Relaxed crystal structures

CsLaCdS3 (Cmcm), relaxed in r2SCAN+rVV10:
{"group": "Cmcm", "cell": {"a": 4.307, "b": 15.177, "c": 11.198}, "sites": [["Cs", "4c", 0, 0.2603, 0.25], ["La", "4a", 0, 0, 0], ["Cd", "4c", 0, 0.5413, 0.25], ["S", "4c", 0, 0.9439, 0.25], ["S", "8f", 0, 0.3786, 0.5559]]}

CdAl2S4 (I-4), relaxed in r2SCAN+rVV10:
{"group": "I-4", "cell": {"a": 5.56, "c": 10.11}, "sites": [["Cd", "2a", 0, 0, 0], ["Al", "2b", 0, 0, 0.5], ["Al", "2c", 0, 0.5, 0.25], ["S", "8g", 0.2666, 0.2764, 0.1353]]}

Ca3CdS4 (Pm-3m), relaxed in r2SCAN+rVV10:
{"group": "Pm-3m", "cell": {"a": 5.617}, "sites": [["Cd", "1a", 0, 0, 0], ["Ca", "3c", 0, 0.5, 0.5], ["S", "1b", 0.5, 0.5, 0.5], ["S", "3d", 0.5, 0, 0]]}

Ca3CdS4 (C2/m), relaxed in r2SCAN+rVV10:
{"group": "C2/m", "cell": {"a": 13.124, "b": 3.978, "c": 6.881, "beta": 99.65}, "sites": [["Cd", "2a", 0, 0, 0], ["Ca", "2d", 0, 0.5, 0.5], ["Ca", "4i", 0.2497, 0, 0.7517], ["S", "4i", 0.125, 0, 0.3726], ["S", "4i", 0.621, 0, 0.8796]]}

Cs2CdS2 (I4/mmm), relaxed in r2SCAN+rVV10:
{"group": "I4/mmm", "cell": {"a": 4.998, "c": 16.938}, "sites": [["Cd", "2a", 0, 0, 0], ["S", "4e", 0, 0, 0.1359], ["Cs", "4e", 0, 0, 0.3392]]}

CsLiCdS2 (I-4m2), relaxed in r2SCAN+rVV10:
{"group": "I-4m2", "cell": {"a": 4.226, "c": 14.121}, "sites": [["Cs", "2a", 0, 0, 0], ["Cd", "2c", 0, 0.5, 0.25], ["Li", "2d", 0, 0.5, 0.75], ["S", "4e", 0, 0, 0.35]]}

Cs2CdS2 (Ibam), relaxed in r2SCAN+rVV10:
{"group": "Ibam", "cell": {"a": 7.349, "b": 13.908, "c": 6.699}, "sites": [["Cd", "4a", 0, 0, 0.25], ["S", "8j", 0.1872, 0.0999, 0], ["Cs", "8j", 0.1609, 0.3514, 0]]}

Li2CdSiS4 (I-42m), relaxed in r2SCAN+rVV10:
{"group": "I-42m", "cell": {"a": 5.459, "c": 10.835}, "sites": [["Cd", "2a", 0, 0, 0], ["Si", "2b", 0, 0, 0.5], ["Li", "4d", 0, 0.5, 0.25], ["S", "8i", 0.283, 0.283, 0.1218]]}
